Relaxed structures from a DFT study of a free-standing (001) film of 6 cation layers cut from polar orthorhombic (Pca21) Hf0.5Zr0.5O2; polar axis c, Hf and Zr in alternate planes, with 1 NH3 taken up on each face per 26 Å² cell, faces named by its polarization as cut

They can include metastable forms, forms that only their symmetry keeps from distorting, and reference structures, such as a clean host or a free molecule. Many lattices were held, and may come from another functional. Learned potentials proposed many of the starting structures, and made any amorphous part.

A film (6 H, 6 Hf, 2 N, 24 O and 6 Zr atoms), relaxed in r2SCAN+rVV10:
44
Lattice="5.0381 0 0 -0.0016 5.2489 0 0 0 31.8" pbc="T T F"
H 3.106 4.035 6.981
H 2.698 2.477 7.197
N 2.691 3.387 7.645
H 1.711 3.674 7.826
O 5.012 1.879 8.516
O 0.345 4.515 8.545
Zr 4.128 3.342 9.505
Hf 0.972 0.73 9.767
O 2.512 2.002 10.447
O 2.554 4.659 10.461
O 0.021 2.099 11.097
O 4.996 4.734 11.092
Hf 3.557 0.774 11.922
Zr 1.505 3.4 11.906
O 2.957 2.495 12.965
O 2.099 5.13 12.981
O 4.617 0.706 13.691
O 0.455 3.34 13.704
Zr 3.998 2.454 14.748
Hf 1.053 5.072 14.756
O 2.489 1.103 15.638
O 2.554 3.749 15.641
O 0.035 1.21 16.163
O 5.007 3.856 16.166
Hf 3.572 5.136 17.049
Zr 1.479 2.506 17.055
O 2.976 1.621 18.099
O 2.095 4.253 18.114
O 0.439 2.461 18.839
O 4.615 5.074 18.826
Zr 4.024 1.558 19.898
Hf 1.036 4.183 19.883
O 2.477 0.224 20.714
O 2.539 2.859 20.707
O 0.035 0.299 21.343
O 5.031 2.956 21.359
Hf 3.49 4.228 22.038
Zr 1.609 1.615 22.299
O 2.863 0.441 23.261
O 2.491 3.078 23.288
H 4.23 1.277 23.981
N 0.174 1.56 24.162
H 0.184 2.466 24.617
H 0.589 0.905 24.819

A film (6 H, 6 Hf, 2 N, 24 O and 6 Zr atoms), relaxed in r2SCAN+rVV10:
44
Lattice="5.0381 0 0 -0.0016 5.2489 0 0 0 31.8" pbc="T T F"
H 3.105 4.027 7.022
H 2.695 2.468 7.233
N 2.69 3.377 7.683
H 1.709 3.664 7.864
O 5.015 1.869 8.554
O 0.341 4.504 8.582
Zr 4.128 3.329 9.544
Hf 0.971 0.717 9.805
O 2.512 1.989 10.484
O 2.552 4.646 10.498
O 0.02 2.084 11.135
O 4.994 4.72 11.129
Zr 1.504 3.386 11.943
Hf 3.556 0.76 11.959
O 2.96 2.486 13
O 2.093 5.121 13.014
O 4.61 0.689 13.73
O 0.458 3.322 13.743
Zr 3.997 2.441 14.785
Hf 1.052 5.059 14.791
O 2.488 1.09 15.673
O 2.553 3.737 15.675
O 0.035 1.197 16.198
O 5.006 3.843 16.203
Zr 1.478 2.492 17.088
Hf 3.571 5.124 17.084
O 2.977 1.61 18.133
O 2.093 4.241 18.146
O 0.437 2.449 18.87
O 4.614 5.063 18.862
Zr 4.023 1.547 19.932
Hf 1.035 4.169 19.916
O 2.471 0.219 20.743
O 2.538 2.853 20.744
O 0.017 0.277 21.385
O 0.007 2.936 21.388
Hf 3.489 4.205 22.072
Zr 1.611 1.573 22.332
O 2.738 0.315 23.315
O 2.638 2.939 23.331
H 4.177 1.761 24.006
N 0.141 1.612 24.182
H 0.231 0.75 24.711
H 0.493 2.356 24.778

A film (6 H, 6 Hf, 2 N, 24 O and 6 Zr atoms), relaxed in r2SCAN+rVV10:
44
Lattice="5.0381 0 0 -0.0016 5.2489 0 0 0 31.7" pbc="T T F"
H 1.889 1.516 6.993
H 2.18 5.173 7.103
N 2.293 0.804 7.595
H 3.298 1.021 7.74
O 4.691 1.824 8.448
O 0.14 4.448 8.422
Hf 0.935 0.712 9.469
Zr 4.08 3.345 9.596
O 2.528 4.639 10.339
O 2.464 1.998 10.356
O 0.026 2.094 10.979
O 5.01 4.742 10.986
Hf 3.541 0.771 11.796
Zr 1.486 3.392 11.813
O 2.969 2.501 12.845
O 2.102 5.125 12.875
O 4.607 0.704 13.574
O 0.453 3.33 13.606
Zr 3.983 2.449 14.642
Hf 1.041 5.073 14.642
O 2.476 1.102 15.527
O 2.541 3.747 15.533
O 0.022 1.208 16.052
O 4.994 3.856 16.057
Zr 1.463 2.506 16.946
Hf 3.559 5.134 16.939
O 2.963 1.62 17.988
O 2.081 4.253 18.005
O 0.425 2.461 18.729
O 4.602 5.073 18.716
Zr 4.01 1.557 19.788
Hf 1.023 4.183 19.774
O 2.464 0.223 20.605
O 2.526 2.858 20.598
O 0.022 0.298 21.233
O 5.017 2.955 21.249
Hf 3.477 4.226 21.928
Zr 1.597 1.613 22.189
O 2.853 0.441 23.151
O 2.476 3.078 23.179
H 4.22 1.274 23.871
N 0.164 1.556 24.052
H 0.176 2.461 24.51
H 0.579 0.899 24.707
